Relaxed structures: Pm-3m FeCo(110) on Fd-3m C(110)

3 cells of FeCo(110) on 4 of C(110), with [1-11] along [1-10]; the film is strained by +2.8% and +2.8% in the plane and −3.0% along its normal. The learned potential PET-MAD placed the film on the substrate, for up to three pairs of terminations. DFT then relaxed up to 6 Å on each side of the interface, with the rest of the substrate held and the rest of the film rigid, and the same atoms of each slab alone.

The strained slab of Pm-3m FeCo(110) alone (18 Co and 18 Fe atoms), relaxed in r2SCAN+rVV10:
36
Lattice="5.0329 0 0 0 7.1176 0 0 0 23.04" pbc="T T F"
Fe 0.624 0.445 6.615
Fe 2.301 2.817 6.615
Fe 3.979 5.19 6.615
Co 3.14 0.445 6.653
Co 4.817 2.817 6.653
Co 1.462 5.19 6.653
Fe 3.979 1.63 8.535
Fe 0.624 4.003 8.535
Fe 2.302 6.375 8.535
Co 1.463 1.63 8.559
Co 3.141 4.003 8.559
Co 4.818 6.376 8.559
Fe 0.624 0.444 10.523
Co 3.141 0.444 10.526
Fe 2.302 2.817 10.523
Co 4.819 2.817 10.526
Co 1.463 5.189 10.526
Fe 3.98 5.189 10.523
Co 1.463 1.63 12.49
Fe 3.979 1.63 12.49
Fe 0.624 4.003 12.49
Co 3.141 4.003 12.49
Fe 2.302 6.375 12.49
Co 4.818 6.375 12.49
Fe 0.624 0.444 14.429
Co 3.141 0.444 14.429
Fe 2.302 2.817 14.429
Co 4.818 2.817 14.429
Co 1.463 5.189 14.429
Fe 3.979 5.189 14.429
Co 1.463 1.63 16.368
Fe 3.979 1.63 16.368
Fe 0.624 4.003 16.368
Co 3.141 4.003 16.368
Fe 2.302 6.375 16.368
Co 4.818 6.375 16.368
